Relaxed point defects in MgGeP2 (I-42d)

Each is one defect in a periodic cell, named by the atoms that it adds and removes. Nearby atoms may have rearranged, and its site needn't be the most stable one. Unless it was free, the lattice is the bulk crystal's, which may come from another functional.

One P vacancy (Ge12Mg12P23, charge +3), relaxed in r2SCAN+rVV10:
47
Lattice="2.878 -8.6341 -5.2841 2.878 8.6341 -5.2841 8.6341 -2.878 5.2841" pbc="T T T"
Mg 5.758 -2.953 -7.996
Mg 5.548 3.102 -7.747
Ge 8.868 -0.403 -7.556
P 4.376 1.216 -6.67
P 4.195 -4.487 -6.601
P 7.124 -1.367 -6.554
Ge 5.964 -5.4 -5.62
Ge 5.744 5.72 -5.277
Mg 8.687 -2.954 -5.192
Ge 5.769 0.028 -5.24
Ge 11.56 0.012 -5.223
Mg 8.639 2.891 -5.242
P 4.466 -1.406 -3.986
P 10.279 -1.431 -3.953
P 4.495 4.262 -4.002
P 6.97 -4.368 -3.897
P 12.74 -4.388 -3.911
P 7.076 1.42 -3.95
Mg 8.656 -5.834 -2.664
Ge 5.721 -2.81 -2.657
Mg 2.847 0.019 -2.686
Ge 5.817 2.886 -2.689
Ge 11.494 -2.901 -2.647
Mg 8.681 -0.002 -2.618
P 10 -4.127 -1.373
P 4.301 1.64 -1.391
P 10.1 -9.864 -1.297
P 7.189 -7.39 -1.27
P 4.362 -4.127 -1.31
P 1.482 -1.584 -1.303
P 7.168 -1.576 -1.343
P 10.118 1.628 -1.328
P 7.204 4.142 -1.321
Mg 11.531 -0.044 -0.067
Mg 11.294 5.564 -0.134
Mg 11.473 -5.639 -0.036
Ge 8.589 -2.863 -0.034
Mg 5.757 0.055 -0.037
Ge 8.637 2.843 -0.027
P 9.916 -1.456 1.25
P 9.907 -7.09 1.292
P 7.342 -4.272 1.324
P 4.124 -1.39 1.277
P 7.364 1.416 1.289
Ge 8.633 -0.056 2.545
Ge 8.621 -5.688 2.643
Mg 5.756 -2.846 2.657

One P vacancy (Ge12Mg12P23, charge -3), relaxed in r2SCAN+rVV10:
47
Lattice="2.878 -8.6341 -5.2841 2.878 8.6341 -5.2841 8.6341 -2.878 5.2841" pbc="T T T"
Mg 5.769 -2.82 -8.014
Ge 8.166 0.194 -7.989
P 4.286 -4.364 -6.744
P 4.42 1.213 -6.663
P 7.169 -1.373 -6.507
Ge 5.445 -5.798 -5.218
Mg 8.667 -2.91 -5.229
Ge 5.73 -0.097 -5.24
Mg 3.147 -8.408 -4.984
P 12.83 -4.26 -4.108
P 6.974 -4.341 -4.004
P 10.327 -1.441 -3.97
P 7.016 1.417 -3.983
P 4.476 4.305 -4.023
P 4.41 -1.459 -3.882
Mg 3.225 -6.064 -2.841
Ge 11.562 -2.927 -2.679
Mg 8.654 -0.018 -2.684
Ge 5.717 2.865 -2.662
Mg 8.511 -5.819 -2.62
Ge 5.763 -2.929 -2.644
Mg 2.848 0.058 -2.597
P 10.047 -4.163 -1.35
P 10.081 1.64 -1.367
P 7.196 4.164 -1.379
P 10.234 -9.962 -1.279
P 7.191 -7.548 -1.337
P 4.373 -4.244 -1.316
P 7.155 -1.583 -1.314
P 4.23 1.707 -1.28
P 1.423 -1.517 -1.19
Mg 11.569 -0.013 -0.129
Ge 8.786 -8.597 0.015
Mg 5.86 -5.86 -0.03
Mg 11.482 -5.78 0.004
Ge 2.911 -2.883 -0.024
Ge 8.627 -2.862 -0.023
Mg 5.614 0.015 -0.007
Ge 8.62 2.891 -0.035
P 7.363 -4.296 1.319
P 9.929 -1.394 1.252
P 7.291 1.446 1.262
P 3.958 -1.322 1.374
P 10.079 -7.251 1.511
Mg 5.735 -2.757 2.633
Ge 8.614 0.045 2.588
Ge 8.713 -5.696 2.669

One P vacancy (Ge12Mg12P23, charge +1), relaxed in r2SCAN+rVV10:
47
Lattice="2.878 -8.6341 -5.2841 2.878 8.6341 -5.2841 8.6341 -2.878 5.2841" pbc="T T T"
Mg 5.783 -2.945 -7.849
P 4.369 1.278 -6.694
P 4.284 -4.552 -6.558
P 7.182 -1.217 -6.639
Mg 8.648 -2.87 -5.338
Ge 5.751 0.017 -5.295
Mg 2.907 2.865 -5.328
Mg 8.641 2.873 -5.255
Ge 5.769 5.722 -5.273
Ge 5.715 -5.823 -5.218
P 6.995 -4.319 -3.998
P 4.472 -1.432 -4.002
P 10.242 -1.432 -4.003
P 4.479 4.29 -3.956
P 12.783 -4.385 -3.888
P 7.012 1.432 -3.943
Ge 5.704 -8.563 -2.734
Mg 2.841 -5.659 -2.672
Mg 8.64 -5.735 -2.668
Ge 5.763 -2.852 -2.676
Ge 11.506 -2.871 -2.673
Mg 2.889 -0.001 -2.662
Mg 8.649 0.003 -2.653
Ge 5.742 2.866 -2.617
Mg 8.637 5.783 -2.591
P 7.171 -7.34 -1.366
P 10.132 -9.903 -1.253
P 4.353 -4.154 -1.346
P 10.062 -4.112 -1.348
P 1.478 -1.604 -1.296
P 7.202 -1.603 -1.344
P 4.287 1.582 -1.282
P 10.094 1.616 -1.329
P 7.202 4.124 -1.309
Mg 11.499 -5.725 -0.055
Ge 8.623 -8.616 -0.024
Ge 8.625 -2.866 -0.01
Mg 5.762 -0.02 -0.012
Ge 8.642 2.844 0.007
Mg 11.483 5.654 0.042
P 9.885 -7.141 1.277
P 7.346 -4.279 1.33
P 4.135 -1.429 1.322
P 9.931 -1.445 1.293
P 7.36 1.418 1.328
Ge 8.651 -0.03 2.619
Ge 8.623 -5.708 2.652

One P vacancy (Ge12Mg12P23, charge -1), loosely relaxed in r2SCAN+rVV10:
47
Lattice="2.878 -8.6341 -5.2841 2.878 8.6341 -5.2841 8.6341 -2.878 5.2841" pbc="T T T"
Mg 5.804 -2.823 -7.963
Ge 8.334 0.024 -7.984
P 4.288 -4.363 -6.745
P 4.431 1.243 -6.689
P 7.228 -1.392 -6.459
Ge 5.361 -5.846 -5.26
Ge 5.763 -0.078 -5.263
Mg 8.683 2.814 -5.278
Mg 2.949 2.856 -5.347
Mg 8.621 -3.018 -5.183
Mg 3.202 -8.436 -5.091
P 6.869 -4.433 -4.002
P 12.875 -4.226 -4.039
P 10.243 -1.452 -3.967
P 4.496 4.305 -3.977
P 4.427 -1.448 -3.942
P 7.001 1.42 -3.941
Mg 3.037 -5.819 -2.784
Mg 8.545 -5.783 -2.679
Ge 5.755 -2.907 -2.671
Ge 11.547 -2.88 -2.686
Mg 2.884 0.042 -2.631
Mg 8.629 -0.005 -2.639
Ge 5.715 2.86 -2.604
P 7.147 -7.453 -1.396
P 10.037 -4.124 -1.389
P 4.353 -4.201 -1.338
P 1.496 -1.581 -1.251
P 7.15 -1.598 -1.317
P 10.116 1.618 -1.344
P 4.202 1.678 -1.254
P 7.224 4.146 -1.333
P 10.207 -9.886 -1.237
Mg 11.48 -5.733 -0.07
Ge 8.627 -8.634 -0.018
Ge 2.939 -2.91 0.021
Ge 8.632 -2.852 -0.019
Mg 5.648 0.02 -0.014
Ge 8.69 2.903 -0.02
P 7.337 1.475 1.247
P 9.946 -7.211 1.319
P 7.381 -4.306 1.323
P 9.918 -1.407 1.29
P 4.108 -1.424 1.39
Ge 8.62 0.077 2.59
Ge 8.689 -5.716 2.66
Mg 5.804 -2.825 2.698

One P vacancy (Ge12Mg12P23, charge +2, atomic moments summing to 0.4 μB), relaxed in r2SCAN+rVV10:
47
Lattice="2.878 -8.6341 -5.2841 2.878 8.6341 -5.2841 8.6341 -2.878 5.2841" pbc="T T T"
Mg 5.765 -2.948 -7.956
Ge 8.853 -0.33 -7.643
P 4.383 1.254 -6.69
P 4.256 -4.479 -6.634
P 7.134 -1.308 -6.583
Ge 5.713 -5.703 -5.34
Ge 5.745 5.701 -5.287
Mg 8.668 -2.93 -5.245
Ge 5.751 0.038 -5.247
Mg 8.625 2.884 -5.243
P 6.97 -4.337 -3.964
P 4.461 -1.424 -4.001
P 10.255 -1.421 -3.975
P 4.486 4.274 -3.979
P 12.764 -4.364 -3.916
P 7.038 1.436 -3.93
Mg 8.636 -5.757 -2.689
Ge 11.501 -2.876 -2.665
Ge 5.752 -2.833 -2.676
Mg 2.876 0.02 -2.677
Mg 2.774 -5.595 -2.6
Mg 8.662 0.008 -2.626
Ge 5.755 2.876 -2.629
Mg 8.658 5.768 -2.606
P 10.031 -4.107 -1.367
P 10.109 -9.868 -1.29
P 7.201 -7.361 -1.299
P 4.359 -4.139 -1.336
P 1.485 -1.587 -1.302
P 7.182 -1.588 -1.344
P 4.273 1.62 -1.321
P 10.107 1.629 -1.324
P 7.203 4.138 -1.318
Mg 11.493 -5.685 -0.082
Mg 5.766 0.042 -0.053
Mg 11.535 -0.03 -0.056
Mg 11.375 5.622 -0.082
Ge 8.671 -8.619 0.04
Ge 8.611 -2.854 -0.024
Ge 8.637 2.853 -0.009
P 9.905 -7.097 1.283
P 7.351 -4.282 1.316
P 4.161 -1.432 1.27
P 9.912 -1.44 1.281
P 7.351 1.43 1.299
Ge 8.639 -0.009 2.584
Ge 8.626 -5.695 2.651

One P vacancy (Ge12Mg12P23, charge -2, atomic moments summing to 0.4 μB), relaxed in r2SCAN+rVV10:
47
Lattice="2.878 -8.6341 -5.2841 2.878 8.6341 -5.2841 8.6341 -2.878 5.2841" pbc="T T T"
Mg 5.787 -2.817 -7.993
Ge 8.3 0.13 -7.953
P 4.293 -4.357 -6.739
P 4.425 1.236 -6.671
P 7.204 -1.377 -6.489
Mg 2.939 2.859 -5.379
Ge 5.742 -0.086 -5.257
Ge 5.398 -5.818 -5.223
Mg 8.641 -2.965 -5.211
Mg 3.125 -8.417 -5.053
P 12.841 -4.249 -4.074
P 6.922 -4.381 -4.001
P 10.279 -1.449 -3.965
P 7.008 1.414 -3.966
P 4.483 4.302 -3.999
P 4.418 -1.45 -3.911
Mg 3.174 -6.015 -2.874
Mg 8.538 -5.789 -2.654
Ge 5.758 -2.913 -2.655
Ge 11.558 -2.9 -2.676
Mg 8.636 -0.014 -2.661
Mg 2.869 0.054 -2.608
Ge 5.711 2.854 -2.634
P 4.346 -4.236 -1.359
P 10.049 -4.143 -1.364
P 10.094 1.625 -1.356
P 7.203 4.151 -1.361
P 10.2 -9.908 -1.283
P 7.191 -7.475 -1.341
P 7.15 -1.59 -1.308
P 4.212 1.701 -1.256
P 1.46 -1.552 -1.216
Ge 8.706 -8.62 0.015
Mg 5.822 -5.822 -0.002
Mg 11.48 -5.759 -0.025
Ge 2.926 -2.911 -0.005
Ge 8.636 -2.851 -0.021
Mg 5.628 0.02 -0.009
Ge 8.647 2.896 -0.032
P 7.385 -4.3 1.321
P 9.923 -1.396 1.278
P 7.313 1.46 1.251
P 10.017 -7.242 1.425
P 4.035 -1.383 1.376
Ge 8.621 0.073 2.589
Ge 8.701 -5.711 2.67
Mg 5.765 -2.799 2.657

One Mg vacancy (Ge12Mg11P24, charge -2), loosely relaxed in r2SCAN+rVV10:
47
Lattice="2.878 -8.6341 -5.2841 2.878 8.6341 -5.2841 8.6341 -2.878 5.2841" pbc="T T T"
Mg 5.732 -2.784 -8.076
P 4.362 -4.441 -6.662
P 7.178 -1.254 -6.642
P 4.299 1.266 -6.641
Ge 5.729 -5.758 -5.279
Mg 2.886 -2.891 -5.292
Mg 8.632 -2.862 -5.335
Ge 5.725 -0.004 -5.303
P 4.416 -7.348 -4.204
P 12.854 -4.168 -4.163
P 7.035 -4.299 -3.982
P 10.217 -1.424 -3.976
P 7.026 1.424 -3.978
P 4.5 4.298 -3.973
P 4.443 -1.414 -3.922
Mg 2.91 -5.87 -2.796
Ge 5.728 -8.598 -2.728
Ge 5.75 -2.888 -2.652
Ge 11.527 -2.917 -2.722
Mg 8.628 -5.748 -2.644
Mg 8.622 -0.007 -2.635
Ge 5.761 2.862 -2.647
Ge 11.571 2.897 -2.568
Mg 2.779 -0.035 -2.501
Mg 8.752 5.79 -2.489
P 4.309 -4.202 -1.377
P 7.18 -7.368 -1.349
P 10.08 -4.141 -1.326
P 7.184 -1.622 -1.299
P 4.321 1.616 -1.308
P 10.058 1.603 -1.318
P 7.206 4.121 -1.315
P 10.237 -9.951 -1.103
P 1.319 -1.555 -1.093
Ge 8.651 -8.644 -0.035
Mg 5.774 -5.752 0.006
Ge 2.889 -2.892 -0.027
Ge 8.643 -2.885 0.029
Mg 5.734 -0.013 0.036
Mg 11.507 -0.013 -0.005
Ge 8.66 2.891 0.048
P 9.899 -7.187 1.328
P 7.358 1.429 1.34
P 7.374 -4.325 1.362
P 4.189 -1.504 1.383
P 9.91 -1.435 1.355
Ge 8.6 -0.016 2.704

One Mg vacancy (Ge12Mg11P24, charge -1, atomic moments summing to 0.5 μB), loosely relaxed in r2SCAN+rVV10:
47
Lattice="2.878 -8.6341 -5.2841 2.878 8.6341 -5.2841 8.6341 -2.878 5.2841" pbc="T T T"
Mg 5.758 -2.794 -8.066
P 4.368 -4.428 -6.651
P 7.171 -1.254 -6.635
P 4.298 1.273 -6.636
Ge 5.748 -5.747 -5.285
Mg 2.886 -2.877 -5.291
Mg 8.625 -2.868 -5.335
Ge 5.718 0 -5.298
Ge 5.768 5.732 -5.291
P 4.403 -7.308 -4.202
P 12.854 -4.186 -4.156
P 7.028 -4.296 -3.968
P 10.208 -1.424 -3.981
P 7.025 1.422 -3.981
P 4.502 4.29 -3.964
P 4.444 -1.414 -3.921
Mg 2.899 -5.85 -2.765
Ge 5.71 -8.618 -2.734
Mg 8.636 -5.742 -2.653
Ge 11.532 -2.891 -2.723
Ge 5.744 -2.878 -2.646
Mg 8.613 -0.009 -2.637
Ge 5.76 2.848 -2.644
Ge 11.56 2.9 -2.565
Mg 2.796 -0.03 -2.505
Mg 8.723 5.738 -2.522
P 7.177 -7.366 -1.379
P 4.305 -4.191 -1.371
P 10.091 -4.138 -1.343
P 7.185 -1.621 -1.298
P 4.326 1.607 -1.298
P 10.063 1.592 -1.321
P 7.196 4.107 -1.306
P 10.177 -9.94 -1.145
P 1.331 -1.559 -1.097
Ge 8.621 -8.618 -0.014
Mg 5.769 -5.758 0
Ge 8.652 -2.881 0.016
Mg 5.749 -0.013 0.04
Mg 11.51 -0.012 0.001
Ge 8.663 2.871 0.034
P 9.905 -7.182 1.329
P 7.387 -4.331 1.344
P 4.185 -1.495 1.378
P 9.923 -1.446 1.357
P 7.372 1.418 1.363
Ge 8.65 -0.018 2.71

One Ge vacancy (Ge11Mg12P24, charge -4), relaxed in r2SCAN+rVV10:
47
Lattice="2.878 -8.6341 -5.2841 2.878 8.6341 -5.2841 8.6341 -2.878 5.2841" pbc="T T T"
Mg 5.791 -0.026 -10.515
Ge 8.67 -0.146 -7.888
Mg 5.834 -2.692 -7.764
Mg 5.681 2.683 -7.732
P 4.317 -4.465 -6.619
P 7.162 -1.032 -6.479
P 4.301 1.115 -6.386
Ge 5.733 -5.808 -5.304
Mg 8.486 -2.775 -5.342
Ge 11.491 -0.007 -5.265
Mg 2.928 2.881 -5.34
Ge 5.774 5.726 -5.29
Mg 2.918 -2.849 -5.196
Mg 8.58 2.749 -5.161
P 4.668 -1.465 -4.144
P 6.814 1.407 -4.07
P 6.992 -4.363 -3.973
P 10.157 -1.419 -3.997
P 4.522 -7.235 -3.905
P 12.751 -4.264 -3.882
P 4.454 4.395 -3.901
Mg 3.05 -0.071 -2.869
Mg 8.486 0.102 -2.789
Mg 8.638 -5.764 -2.679
Ge 5.601 -2.931 -2.71
Ge 5.868 2.913 -2.689
Ge 11.498 -2.707 -2.553
P 7.186 -1.67 -1.429
P 1.504 -1.564 -1.358
P 4.315 1.642 -1.407
P 10.086 -9.926 -1.3
P 7.231 -7.362 -1.342
P 4.316 -4.264 -1.251
P 10.069 -4.168 -1.347
P 10.047 1.616 -1.33
P 7.171 4.251 -1.232
Mg 5.792 0.013 -0.157
Ge 8.62 -2.884 -0.057
Ge 8.658 2.952 0.002
P 4.253 -1.436 1.215
P 7.384 -4.344 1.31
P 9.905 -1.442 1.292
P 7.386 1.429 1.275
P 9.942 -7.246 1.366
Mg 5.759 -2.892 2.63
Ge 8.65 -0.017 2.638
Ge 8.667 -5.764 2.66

One Ge vacancy (Ge11Mg12P24, charge -3, atomic moments summing to 0.5 μB), loosely relaxed in r2SCAN+rVV10:
47
Lattice="2.878 -8.6341 -5.2841 2.878 8.6341 -5.2841 8.6341 -2.878 5.2841" pbc="T T T"
Mg 5.791 -0.016 -10.525
Ge 8.67 -0.126 -7.903
Mg 5.826 -2.738 -7.785
Mg 5.778 2.717 -7.779
P 4.311 -4.47 -6.617
P 7.108 -1.01 -6.511
P 4.358 1.138 -6.441
Ge 5.75 -5.79 -5.316
Mg 8.485 -2.751 -5.319
Ge 11.502 -0.017 -5.266
Mg 2.918 2.871 -5.258
Mg 2.895 -2.887 -5.183
Mg 8.586 2.766 -5.173
P 4.586 -1.435 -4.144
P 6.799 1.427 -4.099
P 6.985 -4.331 -3.976
P 4.546 -7.234 -3.936
P 12.778 -4.305 -3.914
P 10.189 -1.414 -3.949
P 4.478 4.388 -3.908
Mg 3.006 -0.074 -2.801
Mg 8.479 0.118 -2.792
Mg 8.62 -5.759 -2.68
Ge 5.62 -2.874 -2.73
Ge 5.868 2.912 -2.68
Ge 11.52 -2.818 -2.582
Ge 11.538 2.864 -2.619
P 7.191 -1.645 -1.426
P 4.321 1.641 -1.399
P 10.089 -9.926 -1.306
P 7.227 -7.368 -1.33
P 4.347 -4.219 -1.271
P 10.065 -4.188 -1.33
P 1.481 -1.579 -1.338
P 10.05 1.595 -1.328
P 7.169 4.256 -1.233
Ge 8.615 -2.883 -0.057
Mg 5.783 0.011 -0.133
Ge 2.9 -2.903 -0.015
Ge 8.642 2.929 -0.005
P 4.24 -1.444 1.232
P 7.386 -4.347 1.308
P 9.893 -1.46 1.31
P 7.37 1.431 1.284
P 9.93 -7.274 1.395
Mg 5.767 -2.897 2.629
Ge 8.642 -0.011 2.635

One interstitial P atom (Ge12Mg12P25, charge +1), loosely relaxed in r2SCAN+rVV10:
49
Lattice="2.878 -8.6341 -5.2841 2.878 8.6341 -5.2841 8.6341 -2.878 5.2841" pbc="T T T"
Mg 5.811 -2.837 -8.134
Mg 5.618 2.943 -7.577
Ge 8.617 -0.314 -7.532
P 4.176 -4.313 -6.898
P 4.268 1.108 -6.52
P 7.148 -1.612 -6.347
Ge 5.882 -5.452 -5.978
Ge 5.752 -0.119 -5.235
Ge 11.614 -0.055 -5.154
Mg 3.007 -8.523 -5.149
Mg 8.778 -3.105 -5.123
P 6.193 -6.671 -4.107
P 12.786 -4.267 -4.054
P 7.152 1.359 -4.117
P 4.561 4.319 -4.116
P 6.837 -4.431 -3.996
P 4.396 -1.463 -3.946
P 10.272 -1.485 -3.888
P 4.373 -7.366 -3.261
Ge 5.949 2.912 -2.921
Mg 2.791 0.047 -2.76
Mg 8.583 -5.917 -2.684
Ge 11.493 -2.981 -2.622
Ge 5.657 -2.853 -2.628
Mg 8.655 -0.011 -2.621
P 4.41 1.721 -1.746
P 9.952 -4.214 -1.379
P 10.142 1.62 -1.354
P 7.255 4.129 -1.414
P 10.183 -9.89 -1.253
P 7.098 -1.569 -1.34
P 1.474 -1.511 -1.283
P 7.279 -7.523 -1.209
P 4.355 -4.112 -1.23
Mg 5.856 -5.795 -0.064
Ge 8.552 -2.881 -0.066
Mg 5.539 0.136 -0.067
Ge 8.681 2.872 -0.079
Mg 11.446 -5.757 -0.021
Ge 2.933 -2.778 0.004
Mg 11.512 -0.034 -0.016
P 9.828 -1.422 1.22
P 7.306 1.454 1.162
P 7.359 -4.319 1.312
P 9.986 -7.202 1.425
P 4.149 -1.394 1.403
Ge 8.525 0 2.498
Ge 8.684 -5.69 2.651
Mg 5.837 -2.827 2.665

One interstitial P atom (Ge12Mg12P25, charge +3), loosely relaxed in r2SCAN+rVV10:
49
Lattice="2.878 -8.6341 -5.2841 2.878 8.6341 -5.2841 8.6341 -2.878 5.2841" pbc="T T T"
P 6.513 0.514 -8.546
Mg 5.992 -2.659 -8.169
Ge 8.618 -0.193 -7.548
P 4.868 0.958 -7.021
P 4.457 -4.148 -6.89
P 7.329 -1.596 -6.281
Ge 5.702 -5.522 -5.548
Ge 5.907 -0.166 -5.176
Mg 8.728 2.926 -5.11
Mg 8.729 -3.189 -4.974
P 3.638 -6.357 -4.627
P 12.641 -4.532 -4.081
P 4.523 4.268 -4.084
P 10.369 -1.486 -3.975
P 7.042 1.431 -3.963
P 4.453 -1.446 -3.933
P 6.88 -4.511 -3.84
Ge 11.576 -3.003 -2.748
Mg 2.874 0.035 -2.673
Mg 8.686 -0.032 -2.746
Ge 5.706 2.836 -2.681
Mg 8.641 -5.849 -2.61
Ge 5.783 -2.85 -2.642
Mg 8.511 5.778 -2.564
Mg 2.76 -5.287 -2.439
P 10.072 -4.117 -1.359
P 7.222 -1.548 -1.379
P 10.064 1.619 -1.428
P 1.56 -1.611 -1.315
P 4.245 1.633 -1.325
P 7.144 4.065 -1.336
P 7.219 -7.384 -1.187
P 4.478 -4.072 -1.183
P 10.673 -9.58 -0.922
Mg 11.566 0.072 -0.187
Mg 11.271 5.347 -0.225
Mg 11.542 -5.721 -0.071
Mg 5.68 -0.026 -0.063
Ge 8.504 2.691 -0.082
Ge 8.651 -2.789 -0.048
Ge 8.714 -8.555 0.141
Ge 2.967 -2.861 0.069
P 10.049 -1.398 1.184
P 7.285 1.306 1.311
P 9.843 -6.97 1.366
P 7.373 -4.087 1.42
P 4.099 -1.319 1.418
Ge 8.885 0.148 2.492
Ge 8.585 -5.597 2.682

One interstitial P atom (Ge12Mg12P25, charge -1), loosely relaxed in r2SCAN+rVV10:
49
Lattice="2.878 -8.6341 -5.2841 2.878 8.6341 -5.2841 8.6341 -2.878 5.2841" pbc="T T T"
Mg 5.708 -2.91 -8.095
Ge 8.636 -0.083 -7.977
P 4.418 -4.575 -6.7
P 7.15 -1.305 -6.661
P 4.332 1.486 -6.394
Ge 5.743 -5.844 -5.285
Mg 8.582 -2.853 -5.269
Ge 5.804 0.03 -5.311
Mg 8.665 2.837 -5.274
Mg 2.916 3.032 -4.986
P 4.431 -7.369 -4.063
P 4.505 -1.437 -4.053
P 7.018 -4.368 -3.964
P 10.186 -1.344 -3.968
P 7.077 1.443 -3.92
P 4.67 4.375 -3.84
P 12.556 -4.101 -3.45
Mg 2.884 -5.801 -2.75
Mg 2.911 0.036 -2.768
Ge 5.742 -2.888 -2.697
Mg 8.617 0.029 -2.592
Ge 5.852 2.869 -2.56
Mg 8.657 5.633 -2.571
Mg 8.554 -5.698 -2.465
Ge 11.377 -2.53 -2.378
P 10.601 1.288 -1.728
P 4.369 -4.217 -1.379
P 1.609 -1.653 -1.449
P 7.148 -7.442 -1.321
P 7.137 -1.592 -1.325
P 4.338 1.578 -1.343
P 10.1 -10.055 -1.243
P 9.988 -3.982 -1.236
P 7.19 4.144 -1.161
Mg 11.688 -5.631 -0.369
Ge 8.661 -8.681 -0.052
P 10.496 2.629 -0.074
Ge 2.984 -2.919 -0.044
Mg 5.746 0.021 0.036
Mg 11.364 5.307 -0.003
Ge 8.507 -2.843 0.075
Ge 8.391 3.093 0.52
P 10.177 -7.205 0.934
P 4.242 -1.505 1.332
P 9.827 -1.391 1.307
P 7.399 -4.403 1.365
P 7.209 1.409 1.566
Ge 8.975 -5.854 2.355
Ge 8.592 -0.072 2.732

One interstitial P atom (Ge12Mg12P25, charge -3), relaxed in r2SCAN+rVV10:
49
Lattice="2.878 -8.6341 -5.2841 2.878 8.6341 -5.2841 8.6341 -2.878 5.2841" pbc="T T T"
Mg 5.736 -3.014 -7.831
Ge 8.594 -0.175 -7.795
Mg 5.715 2.932 -7.802
P 4.385 -4.748 -6.703
P 4.293 1.246 -6.574
P 7.219 -1.492 -6.424
Mg 3.072 -3.075 -5.375
Mg 2.944 -8.507 -5.263
Ge 11.532 -0.141 -5.296
Ge 5.823 0.002 -5.316
Ge 5.619 5.847 -5.25
P 7.391 -5.764 -5.238
Mg 2.906 2.878 -5.226
Mg 8.448 -3.374 -5.077
Ge 5.295 -5.219 -4.403
P 7.312 1.512 -4.305
P 12.929 -4.326 -3.978
P 10.213 -1.615 -4.004
P 4.465 -1.365 -4.024
P 4.532 4.309 -3.929
P 4.401 -7.285 -3.618
P 6.979 -4.157 -2.932
Ge 6.065 2.853 -2.884
Mg 8.698 -5.906 -2.773
Ge 11.561 -2.962 -2.658
Mg 8.666 -0.001 -2.735
Mg 2.862 0.072 -2.709
Ge 5.642 -2.467 -2.361
P 4.596 1.565 -1.671
P 10.108 -9.938 -1.425
P 7.298 -7.529 -1.391
P 10.175 -4.297 -1.375
P 1.392 -1.522 -1.384
P 10.177 1.592 -1.4
P 7.341 4.196 -1.425
P 4.183 -3.927 -1.286
P 7.231 -1.357 -1.096
Mg 5.96 -5.573 -0.571
Ge 8.688 -2.937 -0.149
Ge 8.77 2.92 -0.095
Mg 5.669 0.227 0.123
P 7.37 -4.363 1.156
P 9.889 -1.471 1.224
P 7.483 1.501 1.206
P 9.944 -7.259 1.254
P 4.105 -1.391 1.283
Ge 8.671 -5.748 2.517
Mg 5.818 -2.857 2.452
Ge 8.662 0.011 2.497

One interstitial P atom (Ge12Mg12P25, charge +2, atomic moments summing to 0.5 μB), loosely relaxed in r2SCAN+rVV10:
49
Lattice="2.878 -8.6341 -5.2841 2.878 8.6341 -5.2841 8.6341 -2.878 5.2841" pbc="T T T"
Mg 5.796 -2.871 -8.104
Mg 5.62 2.955 -7.652
Ge 8.575 -0.338 -7.582
P 4.168 -4.375 -6.828
P 4.304 1.124 -6.553
P 7.132 -1.609 -6.356
Ge 5.939 -5.436 -5.978
Mg 2.897 2.835 -5.319
Mg 2.976 -8.534 -5.184
Ge 5.753 -0.106 -5.237
Ge 11.588 -0.033 -5.182
Mg 8.788 -3.082 -5.139
P 7.144 1.345 -4.068
P 4.55 4.31 -4.101
P 6.34 -6.672 -4.016
P 6.834 -4.425 -3.993
P 12.794 -4.294 -4.03
P 4.405 -1.457 -3.947
P 10.276 -1.474 -3.905
P 4.426 -7.315 -3.352
Ge 5.941 2.924 -2.894
Mg 2.773 0.022 -2.761
Mg 8.63 -5.895 -2.634
Ge 11.513 -2.962 -2.64
Ge 5.646 -2.845 -2.613
Mg 8.672 -0.027 -2.603
P 4.403 1.677 -1.727
P 9.975 -4.179 -1.373
P 7.259 4.131 -1.406
P 10.153 -9.88 -1.273
P 7.112 -1.586 -1.338
P 1.453 -1.525 -1.291
P 10.137 1.611 -1.343
P 7.181 -7.513 -1.21
P 4.325 -4.114 -1.242
Ge 8.558 -2.882 -0.053
Mg 5.584 0.103 -0.071
Ge 8.68 2.865 -0.071
Mg 5.806 -5.748 -0.021
Mg 11.447 -5.733 -0.011
Ge 2.907 -2.783 -0.001
P 9.841 -1.422 1.212
P 7.307 1.451 1.182
P 7.358 -4.314 1.318
P 9.959 -7.183 1.391
P 4.136 -1.393 1.381
Ge 8.534 -0.02 2.488
Mg 5.818 -2.826 2.648
Ge 8.665 -5.701 2.651

One interstitial P atom (Ge12Mg12P25, charge -2, atomic moments summing to 0.4 μB), loosely relaxed in r2SCAN+rVV10:
49
Lattice="2.878 -8.6341 -5.2841 2.878 8.6341 -5.2841 8.6341 -2.878 5.2841" pbc="T T T"
Mg 5.783 -3 -7.814
Ge 8.598 -0.136 -7.82
Mg 5.682 2.95 -7.798
P 4.287 1.233 -6.601
P 4.321 -4.537 -6.496
P 7.235 -1.458 -6.449
P 7.551 -5.891 -5.328
Ge 11.522 -0.107 -5.302
Ge 5.82 0.006 -5.332
Mg 2.92 2.864 -5.256
Mg 2.899 -8.571 -5.246
Mg 8.469 -3.356 -5.167
Ge 5.605 5.821 -5.23
Ge 5.45 -5.44 -4.635
P 7.337 1.506 -4.357
P 10.21 -1.604 -4.045
P 4.446 -1.316 -4.012
P 12.915 -4.362 -3.945
P 4.525 4.268 -3.908
P 4.364 -7.25 -3.668
P 6.836 -4.153 -3.192
Ge 6.114 2.829 -2.916
Mg 8.641 -5.851 -2.813
Mg 8.657 -0.009 -2.765
Ge 11.542 -2.946 -2.686
Mg 2.867 0.056 -2.632
Ge 5.605 -2.475 -2.381
P 4.771 1.403 -1.71
P 10.114 -9.938 -1.382
P 7.306 -7.496 -1.425
P 10.071 -4.21 -1.415
P 1.377 -1.551 -1.36
P 10.152 1.566 -1.386
P 7.371 4.153 -1.421
P 4.177 -3.936 -1.284
P 7.225 -1.374 -1.133
Mg 5.957 -5.567 -0.561
Ge 8.686 -2.869 -0.08
Ge 8.768 2.874 -0.054
Mg 11.514 -5.753 -0.035
Mg 5.769 0.168 0.217
P 7.361 -4.336 1.164
P 9.909 -7.234 1.276
P 4.09 -1.399 1.286
P 9.939 -1.436 1.314
P 7.537 1.487 1.355
Ge 8.625 -5.749 2.543
Mg 5.811 -2.849 2.478
Ge 8.729 0.003 2.649
